Relaxed structures from a DFT study of interstitial O in amorphous In-Ga-Zn oxide (In:Ga:Zn = 5:1:3)

They can include metastable forms and reference structures, such as a clean host or a free molecule. Learned potentials proposed many of the starting structures, and made any amorphous part.

A periodic cell (Ga8In40O97Zn24, charge -1, net moment 1 μB), relaxed in r2SCAN:
169
Lattice="13.0195 0 0 0 13.0195 0 0 0 13.0195" pbc="T T T"
O 6.971 8.104 0.021
In 12.724 6.368 0.203
O 0.682 8.279 0.173
O 9.675 2.53 0.275
In 8.972 7.484 0.319
O 5.237 0.81 0.425
In 1.362 1.21 0.367
In 11.717 2.822 0.446
O 11.047 7.514 0.401
In 2.788 8.652 0.42
In 3.934 12.041 0.433
O 9.638 12.486 0.428
Ga 6.199 9.679 0.614
Zn 7.059 13.007 0.607
O 12.434 0.528 0.705
In 7.955 3.739 0.716
In 5.651 6.639 0.708
O 5.824 4.383 0.827
O 2.45 10.689 0.876
O 0.619 2.959 1.154
In 1.993 4.471 1.215
In 11.954 9.314 1.328
O 4.792 8.771 1.429
O 7.102 11.046 1.486
Zn 9.625 1.049 1.656
O 7.728 1.537 1.779
O 9.893 9.637 1.841
Zn 9.106 11.347 1.997
O 2.576 1.264 2.097
O 0.365 5.719 2.075
Zn 4.508 1.082 2.304
O 8.549 7.263 2.401
O 11.149 3.392 2.491
O 4.53 12.168 2.526
Zn 12.329 12.71 2.484
O 8.035 4.456 2.641
O 2.315 8.35 2.577
O 0.003 10.854 2.562
O 3.232 5.067 2.698
O 5.703 6.411 2.809
Zn 2.036 10.464 2.755
In 5.17 4.357 2.943
O 10.426 12.758 2.861
Zn 0.779 7.373 3.214
O 12.036 8.329 3.249
Ga 9.691 4.129 3.339
In 4.255 7.987 3.327
O 5.476 2.314 3.385
In 9.905 8.317 3.513
In 6.157 11.27 3.478
Zn 7.536 6.198 3.583
O 7.954 12.374 3.633
Ga 1.721 1.72 3.69
In 12.523 4.552 3.721
O 0.214 0.696 3.885
In 7.462 1.449 3.876
O 1.297 3.463 4.013
O 10.615 5.586 4.035
O 5.629 9.39 4.235
In 12.417 10.17 4.452
O 2.772 10.747 4.47
O 9.059 2.857 4.552
Zn 9.623 12.111 4.705
In 2.499 5.02 4.848
O 0.724 6.145 4.762
O 10.346 10.189 4.834
Zn 3.703 12.341 4.796
O 3.03 1.201 4.952
O 4.454 4.268 5.047
O 5.644 12.677 5.111
O 3.925 7.12 5.204
O 7.101 5.512 5.377
O 9.214 7.724 5.441
O 0.757 9.021 5.447
In 4.803 2.223 5.516
Ga 12.688 0.317 5.629
O 10.848 0.446 5.72
Zn 10.503 2.338 5.745
O 6.841 2.107 5.818
O 11.792 3.799 5.78
Zn 10.539 6.112 5.872
O 0.064 11.602 5.889
Zn 5.219 5.84 6.087
In 4.996 8.855 6.147
Zn 0.405 7.365 6.237
In 7.934 3.808 6.327
In 1.831 10.526 6.408
O 8.49 12.244 6.409
O 0.616 1.606 6.574
Ga 6.679 12.264 6.609
In 10.126 9.127 6.746
O 1.619 4.418 6.84
Zn 7.944 6.899 6.761
O 3.199 12.162 6.86
Ga 0.118 3.365 6.957
O 11.534 7.421 7.027
O 9.27 5.283 7.136
O 6.056 10.547 7.105
O 6.131 7.45 7.17
In 2.446 0.993 7.288
O 9.355 2.474 7.408
O 3.424 9.409 7.4
O 4.091 2.201 7.487
In 10.018 12.831 7.69
O 4.359 5.431 7.841
O 10.632 10.741 7.841
O 1.181 7.494 8.032
Zn 4.364 11.08 8.002
O 6.32 0.316 8.056
O 8.673 8.408 8.182
Zn 7.653 1.692 8.268
O 11.945 0.043 8.363
O 6.89 3.505 8.534
In 10.335 4.072 8.513
In 2.148 5.596 8.482
Zn 7.054 9.512 8.538
O 12.217 3.142 8.595
O 1.304 10.64 8.605
In 4.768 3.62 8.866
In 12.255 7.177 9.056
In 12.273 11.048 9.053
In 5.347 6.855 9.182
In 2.444 8.796 9.193
O 1.857 0.823 9.311
O 8.866 0.537 9.403
Zn 5.145 0.387 9.488
O 5.375 8.901 9.496
O 7.421 6.392 9.61
O 0.325 5.548 9.652
O 10.422 6.174 9.696
Ga 8.946 7.387 9.729
In 12.657 1.302 9.811
O 2.79 4.012 9.805
O 4.174 11.777 9.804
O 3.227 6.932 9.86
O 7.236 10.883 9.91
O 12.193 9.03 10.067
O 9.371 3.675 10.32
O 4.758 1.984 10.433
In 2.101 11.858 10.366
In 7.381 4.526 10.477
Ga 8.509 11.994 10.457
O 5.295 4.997 10.624
Zn 5.476 10.407 10.656
O 10.234 11.38 10.657
In 2.664 2.136 10.789
O 0.052 12.173 10.75
Zn 0.301 4.284 11.046
O 2.242 9.745 11.092
O 11.159 1.333 11.337
In 9.123 1.771 11.303
O 9.224 8.269 11.298
Zn 10.582 9.549 11.26
O 0.667 2.381 11.372
In 3.308 5.415 11.425
Zn 10.158 5.17 11.462
Zn 0.395 9.489 11.647
O 7.979 0.044 11.904
O 7.244 2.898 11.861
O 2.652 0.188 12.089
In 11.438 12.391 12.184
O 11.766 4.639 12.312
O 1.403 5.37 12.387
In 5.251 2.682 12.47
O 8.523 5.473 12.509
O 5.253 10.753 12.477
O 3.291 3.376 12.597
O 11.89 10.35 12.562
O 3.791 6.825 12.879

A periodic cell (Ga8In40O97Zn24, charge -1, net moment 1 μB), relaxed in HSE06:
169
Lattice="13.0195 0 0 0 13.0195 0 0 0 13.0195" pbc="T T T"
O 6.992 8.107 0.067
In 12.73 6.376 0.215
O 0.698 8.274 0.185
O 9.691 2.528 0.266
In 8.987 7.462 0.333
O 5.217 0.836 0.405
In 1.332 1.175 0.355
O 11.06 7.517 0.407
In 3.936 12.034 0.425
O 9.644 12.476 0.379
In 11.709 2.862 0.477
In 2.793 8.621 0.474
Zn 7.027 0.013 0.602
Ga 6.218 9.689 0.638
O 12.417 0.508 0.697
In 7.961 3.743 0.705
In 5.653 6.656 0.713
O 5.832 4.399 0.822
O 2.483 10.659 0.875
O 0.622 2.944 1.102
In 1.981 4.454 1.177
In 11.951 9.312 1.331
O 4.813 8.768 1.44
O 7.118 11.059 1.511
Zn 9.607 1.03 1.641
O 7.726 1.563 1.764
O 9.911 9.637 1.86
Zn 9.108 11.337 1.984
O 2.533 1.237 2.087
O 0.367 5.703 2.071
Zn 4.472 1.094 2.288
O 8.575 7.264 2.417
O 11.155 3.409 2.496
O 4.554 12.183 2.492
Zn 12.299 12.694 2.485
O 8.059 4.457 2.622
O 2.346 8.338 2.601
O 13.014 10.839 2.568
O 3.189 4.976 2.693
O 5.68 6.404 2.802
Zn 2.027 10.469 2.753
O 10.394 12.73 2.847
In 5.136 4.363 2.917
Zn 0.792 7.362 3.217
O 12.04 8.323 3.246
Ga 9.697 4.136 3.344
O 5.453 2.334 3.363
In 4.297 8.043 3.352
In 9.915 8.327 3.523
In 6.158 11.321 3.49
Zn 7.524 6.186 3.563
Ga 1.696 1.686 3.686
In 12.514 4.559 3.729
O 7.921 12.447 3.669
O 0.195 0.665 3.897
In 7.449 1.502 3.853
O 1.239 3.416 4.022
O 10.625 5.577 4.05
O 5.643 9.455 4.255
O 9.055 2.866 4.547
In 12.416 10.16 4.454
O 2.752 10.78 4.468
Zn 9.608 12.121 4.706
In 2.456 4.924 4.839
O 0.752 6.126 4.76
O 10.356 10.178 4.849
Zn 3.695 12.353 4.839
O 3.03 1.22 4.939
O 4.427 4.29 5.034
O 5.624 12.666 5.141
O 3.998 7.209 5.216
O 7.096 5.515 5.379
O 9.229 7.73 5.449
O 0.761 9.021 5.439
In 4.787 2.251 5.501
Ga 12.68 0.299 5.644
O 10.844 0.44 5.75
O 6.815 2.153 5.778
Zn 10.483 2.328 5.755
O 11.789 3.78 5.777
Zn 10.532 6.116 5.883
O 0.058 11.586 5.885
Zn 5.204 5.866 6.08
Zn 0.421 7.367 6.233
In 5.033 8.88 6.171
In 7.927 3.819 6.317
In 1.83 10.524 6.398
O 8.49 12.229 6.436
O 0.615 1.587 6.588
Ga 6.68 12.269 6.623
O 1.602 4.404 6.848
Zn 7.944 6.904 6.759
In 10.136 9.112 6.757
O 3.171 12.177 6.874
Ga 0.102 3.347 6.955
O 11.548 7.419 7.032
O 9.265 5.279 7.138
O 6.06 10.559 7.138
O 6.144 7.462 7.189
In 2.448 1.008 7.3
O 9.322 2.502 7.399
O 3.432 9.424 7.404
O 4.066 2.239 7.46
In 10.024 12.782 7.706
O 4.362 5.436 7.844
O 10.656 10.714 7.848
O 6.306 0.341 8.049
O 1.19 7.478 8.032
Zn 4.351 11.095 8.002
O 8.689 8.409 8.201
Zn 7.661 1.692 8.27
O 11.94 0.023 8.377
O 6.87 3.499 8.543
In 10.317 4.066 8.509
In 2.15 5.588 8.48
O 12.187 3.129 8.581
Zn 7.068 9.519 8.571
O 1.301 10.636 8.578
In 4.758 3.625 8.861
In 12.296 11.032 9.045
In 12.264 7.166 9.053
In 5.356 6.853 9.18
In 2.434 8.793 9.174
O 1.871 0.825 9.317
O 8.872 0.527 9.403
Zn 5.161 0.384 9.51
O 5.412 8.88 9.53
O 0.327 5.539 9.635
O 7.427 6.38 9.63
O 10.43 6.165 9.686
Ga 8.952 7.373 9.738
In 12.656 1.299 9.796
O 2.797 4.02 9.808
O 3.23 6.936 9.847
O 4.178 11.78 9.81
O 7.236 10.909 9.931
O 12.21 9.01 10.065
O 9.363 3.671 10.315
In 2.106 11.858 10.347
O 4.746 1.991 10.433
In 7.37 4.507 10.453
Ga 8.523 11.999 10.476
O 5.293 5.002 10.614
Zn 5.476 10.405 10.669
O 10.234 11.362 10.659
O 0.064 12.153 10.734
In 2.662 2.146 10.792
O 2.235 9.764 11.041
Zn 0.306 4.292 11.052
O 11.159 1.302 11.302
In 9.145 1.775 11.3
O 0.669 2.378 11.339
O 9.244 8.241 11.31
Zn 10.6 9.532 11.256
In 3.316 5.434 11.413
Zn 10.162 5.167 11.454
Zn 0.413 9.489 11.656
O 8.028 0.054 11.932
O 7.245 2.91 11.861
O 2.638 0.176 12.098
In 11.457 12.381 12.151
O 11.774 4.652 12.322
O 1.411 5.391 12.382
In 5.252 2.705 12.458
O 8.555 5.469 12.534
O 5.286 10.77 12.499
O 3.301 3.399 12.579
O 11.901 10.348 12.569
O 3.805 6.835 12.874

A periodic cell (Ga8In40O97Zn24, charge -2), relaxed in r2SCAN:
169
Lattice="13.0195 0 0 0 13.0195 0 0 0 13.0195" pbc="T T T"
O 6.979 8.065 0.018
O 0.671 8.253 0.113
O 9.189 12.52 0.112
Zn 7.045 12.563 0.065
O 9.669 2.453 0.164
In 12.758 6.301 0.168
In 1.266 1.124 0.284
O 5.353 0.721 0.403
O 11.079 7.393 0.444
In 9.002 7.493 0.375
In 2.773 8.624 0.359
In 3.962 12.028 0.429
In 11.639 2.81 0.532
O 12.315 0.483 0.626
In 5.647 6.606 0.688
Ga 6.249 9.637 0.656
In 7.989 3.73 0.764
O 5.821 4.385 0.817
O 2.488 10.671 0.844
O 0.566 2.861 1.16
In 1.978 4.346 1.187
In 11.995 9.237 1.275
O 4.771 8.802 1.366
Zn 9.389 0.888 1.532
O 7.19 10.945 1.555
O 9.914 9.493 1.696
Zn 9.215 11.235 1.657
O 7.788 1.873 1.859
O 2.575 1.224 1.983
O 0.398 5.677 2.054
Zn 4.541 1.065 2.249
Zn 12.243 12.645 2.406
O 11.069 3.51 2.487
O 8.486 7.335 2.455
O 2.333 8.339 2.542
O 0.015 10.819 2.497
O 4.52 12.16 2.533
O 7.973 4.603 2.681
O 3.189 4.911 2.695
Zn 2.043 10.458 2.718
O 10.335 12.59 2.696
O 5.629 6.446 2.799
In 5.169 4.365 2.917
Zn 0.823 7.332 3.185
O 12.085 8.311 3.225
In 4.288 8.115 3.322
O 5.433 2.321 3.362
Ga 9.635 4.278 3.357
In 9.954 8.281 3.509
In 6.22 11.406 3.481
Ga 1.695 1.655 3.575
Zn 7.443 6.303 3.643
In 12.494 4.586 3.706
O 7.88 12.633 3.663
O 0.174 0.644 3.774
In 7.491 1.66 3.881
O 1.191 3.371 3.98
O 10.638 5.7 4.029
O 5.684 9.507 4.208
In 12.449 10.167 4.411
O 2.765 10.697 4.448
O 9.05 3.052 4.625
Zn 9.568 12.109 4.557
O 0.795 6.124 4.746
In 2.448 4.829 4.813
O 10.367 10.168 4.765
Zn 3.672 12.313 4.768
O 2.99 1.179 4.858
O 4.445 4.262 5.03
O 4.078 7.27 5.227
O 5.573 12.761 5.176
Ga 12.692 0.325 5.546
In 4.79 2.15 5.466
O 7.043 5.647 5.479
O 9.242 7.717 5.451
O 0.717 9.022 5.502
O 10.845 0.491 5.621
O 6.827 2.201 5.837
Zn 10.481 2.386 5.752
O 11.774 3.871 5.792
O 0.093 11.618 5.824
Zn 10.573 6.077 5.912
Zn 5.147 5.841 6.062
In 5.046 8.959 6.138
Zn 0.503 7.328 6.258
In 7.896 3.899 6.404
In 1.838 10.511 6.425
O 8.499 12.192 6.351
O 0.606 1.618 6.5
Ga 6.69 12.332 6.622
In 10.219 9.078 6.714
O 1.611 4.393 6.835
Zn 7.964 6.957 6.815
O 3.156 12.192 6.832
Ga 0.094 3.354 6.951
O 11.613 7.366 7.029
O 6.051 10.627 7.12
O 9.272 5.329 7.184
In 2.428 1.016 7.277
O 4.01 2.301 7.385
O 9.353 2.535 7.396
O 6.258 7.762 7.392
O 3.472 9.5 7.379
In 10.105 12.756 7.559
O 4.45 5.454 7.845
O 10.732 10.701 7.771
Zn 4.377 11.243 8.018
O 6.294 0.333 8.108
O 1.273 7.489 8.06
Zn 7.687 1.671 8.188
O 8.823 8.372 8.205
O 12.028 13.009 8.271
Zn 7.059 9.396 8.379
O 6.913 3.506 8.536
In 10.346 4.078 8.546
In 2.164 5.552 8.491
O 12.211 3.094 8.584
O 1.378 10.612 8.635
In 4.798 3.559 8.848
In 12.349 11.015 9.011
In 12.326 7.159 9.06
O 8.944 0.439 9.204
In 2.692 8.776 9.243
O 1.844 0.785 9.288
In 5.349 6.84 9.256
O 0.324 5.472 9.627
O 10.472 6.127 9.727
O 7.434 6.414 9.667
Ga 9.006 7.351 9.75
O 4.933 8.846 9.671
In 12.647 1.231 9.781
O 2.825 3.936 9.777
O 7.253 10.606 9.841
O 3.191 6.797 9.904
O 4.267 11.821 9.869
Zn 5.664 0.259 9.95
O 12.186 9.018 10.049
Ga 8.425 11.925 10.201
O 9.353 3.635 10.323
In 2.141 11.837 10.349
O 4.807 1.958 10.448
In 7.392 4.517 10.494
O 5.316 4.982 10.625
O 10.121 11.323 10.594
Zn 5.474 10.362 10.66
In 2.713 2.057 10.759
O 0.04 12.116 10.75
Zn 0.29 4.196 11.023
O 2.261 9.723 11.137
O 7.323 0.108 11.198
O 11.047 1.218 11.17
In 9.013 1.674 11.239
Zn 10.556 9.531 11.203
O 0.685 2.294 11.35
O 9.263 8.203 11.339
In 3.327 5.322 11.443
Zn 10.156 5.112 11.498
Zn 0.381 9.533 11.606
O 7.263 2.904 11.882
O 2.661 0.147 12.077
In 11.263 12.361 12.121
O 11.783 4.563 12.304
O 1.406 5.274 12.371
In 5.289 2.621 12.484
O 11.829 10.345 12.539
O 5.53 10.914 12.501
O 3.313 3.319 12.594
O 8.555 5.458 12.567
O 3.776 6.782 12.88

A periodic cell (Ga8In40O97Zn24, charge -2), relaxed in HSE06:
169
Lattice="13.0195 0 0 0 13.0195 0 0 0 13.0195" pbc="T T T"
O 6.993 8.052 0.05
Zn 7.04 12.566 0.049
O 0.685 8.253 0.131
O 9.173 12.53 0.12
O 9.68 2.465 0.156
In 12.756 6.313 0.188
In 1.248 1.108 0.275
O 5.34 0.733 0.383
O 11.088 7.416 0.443
In 9.012 7.461 0.38
In 2.777 8.593 0.414
In 3.97 12.02 0.415
In 11.633 2.843 0.549
O 12.314 0.466 0.619
In 5.644 6.612 0.692
Ga 6.258 9.629 0.666
In 7.987 3.739 0.758
O 5.821 4.395 0.815
O 2.528 10.64 0.841
O 0.564 2.859 1.115
In 1.961 4.341 1.168
In 11.995 9.247 1.281
O 4.791 8.778 1.378
Zn 9.388 0.898 1.53
O 7.186 10.934 1.569
O 9.943 9.527 1.732
Zn 9.206 11.248 1.659
O 7.8 1.903 1.862
O 2.544 1.216 1.977
O 0.392 5.669 2.057
Zn 4.515 1.068 2.236
Zn 12.235 12.645 2.41
O 11.086 3.502 2.498
O 8.517 7.354 2.464
O 0.015 10.816 2.508
O 4.533 12.166 2.5
O 2.361 8.328 2.569
O 8.017 4.619 2.657
O 3.156 4.869 2.684
Zn 2.048 10.467 2.716
O 10.327 12.604 2.707
O 5.622 6.428 2.796
In 5.128 4.364 2.891
Zn 0.826 7.329 3.194
O 12.088 8.315 3.224
O 5.414 2.337 3.345
In 4.32 8.125 3.337
Ga 9.649 4.263 3.361
In 9.957 8.321 3.517
In 6.212 11.424 3.473
Ga 1.686 1.643 3.575
Zn 7.451 6.291 3.616
In 12.493 4.585 3.719
O 7.863 12.657 3.668
O 0.175 0.631 3.791
In 7.469 1.674 3.866
O 1.168 3.354 3.979
O 10.652 5.67 4.047
O 5.674 9.541 4.222
In 12.458 10.161 4.413
O 2.744 10.739 4.451
O 9.041 3.041 4.617
Zn 9.561 12.128 4.559
O 3.001 1.2 4.844
In 2.419 4.79 4.814
O 0.809 6.114 4.752
O 10.387 10.161 4.788
Zn 3.673 12.332 4.799
O 4.415 4.28 5.013
O 4.122 7.306 5.233
O 5.578 12.739 5.174
In 4.773 2.187 5.455
O 7.049 5.644 5.479
O 9.262 7.728 5.455
O 0.729 9.026 5.497
Ga 12.697 0.316 5.562
O 10.854 0.485 5.647
O 6.8 2.236 5.8
Zn 10.468 2.377 5.753
O 11.785 3.838 5.788
O 0.087 11.607 5.825
Zn 10.564 6.091 5.915
Zn 5.143 5.845 6.051
In 5.061 8.973 6.153
Zn 0.515 7.339 6.263
In 7.896 3.9 6.387
In 1.841 10.519 6.418
O 8.502 12.188 6.352
O 0.62 1.601 6.52
Ga 6.694 12.327 6.617
In 10.235 9.067 6.729
O 1.597 4.388 6.846
Zn 7.965 6.96 6.805
O 3.147 12.207 6.842
Ga 0.088 3.336 6.958
O 11.623 7.369 7.04
O 6.056 10.631 7.131
O 9.272 5.319 7.18
In 2.437 1.022 7.303
O 4.001 2.316 7.374
O 9.328 2.554 7.386
O 6.268 7.773 7.399
O 3.472 9.51 7.376
In 10.113 12.72 7.561
O 4.457 5.457 7.843
O 10.742 10.68 7.791
Zn 4.372 11.246 8.018
O 6.295 0.337 8.093
O 1.278 7.482 8.069
Zn 7.692 1.667 8.186
O 8.835 8.363 8.213
O 12.02 12.996 8.286
Zn 7.083 9.403 8.381
O 6.892 3.497 8.533
In 10.331 4.069 8.54
In 2.152 5.546 8.497
O 12.185 3.083 8.578
O 1.374 10.625 8.611
In 4.783 3.568 8.842
In 12.368 11.008 9.006
In 12.329 7.154 9.062
O 8.948 0.418 9.179
In 5.349 6.836 9.248
In 2.698 8.771 9.236
O 1.853 0.786 9.3
O 0.318 5.471 9.622
O 10.473 6.113 9.715
O 7.431 6.402 9.678
O 4.92 8.826 9.681
In 12.635 1.222 9.784
O 2.823 3.939 9.778
Ga 9.006 7.333 9.754
O 7.251 10.616 9.845
Zn 5.656 0.27 9.934
O 3.188 6.788 9.893
O 4.266 11.822 9.871
O 12.193 9.005 10.047
Ga 8.426 11.931 10.201
O 9.338 3.627 10.311
In 2.136 11.835 10.34
O 4.792 1.966 10.444
In 7.374 4.494 10.458
O 5.31 4.984 10.608
O 10.101 11.313 10.625
Zn 5.47 10.356 10.654
O 0.038 12.112 10.739
In 2.706 2.065 10.764
Zn 0.292 4.209 11.038
O 2.247 9.744 11.09
O 7.34 0.134 11.184
O 11.028 1.189 11.152
In 9.016 1.679 11.25
Zn 10.562 9.519 11.206
O 0.68 2.292 11.328
O 9.276 8.177 11.343
In 3.329 5.332 11.436
Zn 10.154 5.099 11.488
Zn 0.39 9.524 11.613
O 7.258 2.922 11.881
O 2.647 0.138 12.085
In 11.261 12.352 12.114
O 11.785 4.581 12.317
O 1.409 5.295 12.377
In 5.288 2.627 12.47
O 11.837 10.346 12.544
O 5.54 10.905 12.507
O 3.322 3.334 12.578
O 8.585 5.454 12.591
O 3.787 6.787 12.872
